Relaxed crystal structures

NaLiMgSn (P4/nmm), no spin, relaxed in r2SCAN:
{"group": "P4/nmm", "origin": 2, "cell": {"a": 4.918, "c": 7.07}, "sites": [["Mg", "2a", 0.75, 0.25, 0], ["Li", "2b", 0.75, 0.25, 0.5], ["Sn", "2c", 0.25, 0.25, 0.2474], ["Na", "2c", 0.25, 0.25, 0.7196]]}

MgIrIn2 (P42/mnm), relaxed in r2SCAN:
{"group": "P4_2/mnm", "cell": {"a": 7.07, "c": 6.984}, "sites": [["Ir", "4f", 0.3485, 0.3485, 0], ["Mg", "4c", 0, 0.5, 0], ["In", "8j", 0.1607, 0.1607, 0.2645]]}

MgRuInSn (P42nm), no spin, relaxed in r2SCAN:
{"group": "P4_2nm", "cell": {"a": 7.102, "c": 6.833}, "sites": [["Ru", "4c", 0.3497, 0.3497, 0], ["Mg", "4b", 0, 0.5, -0.0015], ["In", "4c", 0.1571, 0.1571, 0.2579], ["Sn", "4c", 0.1627, 0.1627, 0.73]]}

Cs2MgSn (Cmcm), no spin, relaxed in r2SCAN:
{"group": "Cmcm", "cell": {"a": 12.174, "b": 9.125, "c": 6.922}, "sites": [["Cs", "8g", 0.1676, 0.6365, 0.25], ["Mg", "4a", 0, 0, 0], ["Sn", "4c", 0, 0.239, 0.25]]}
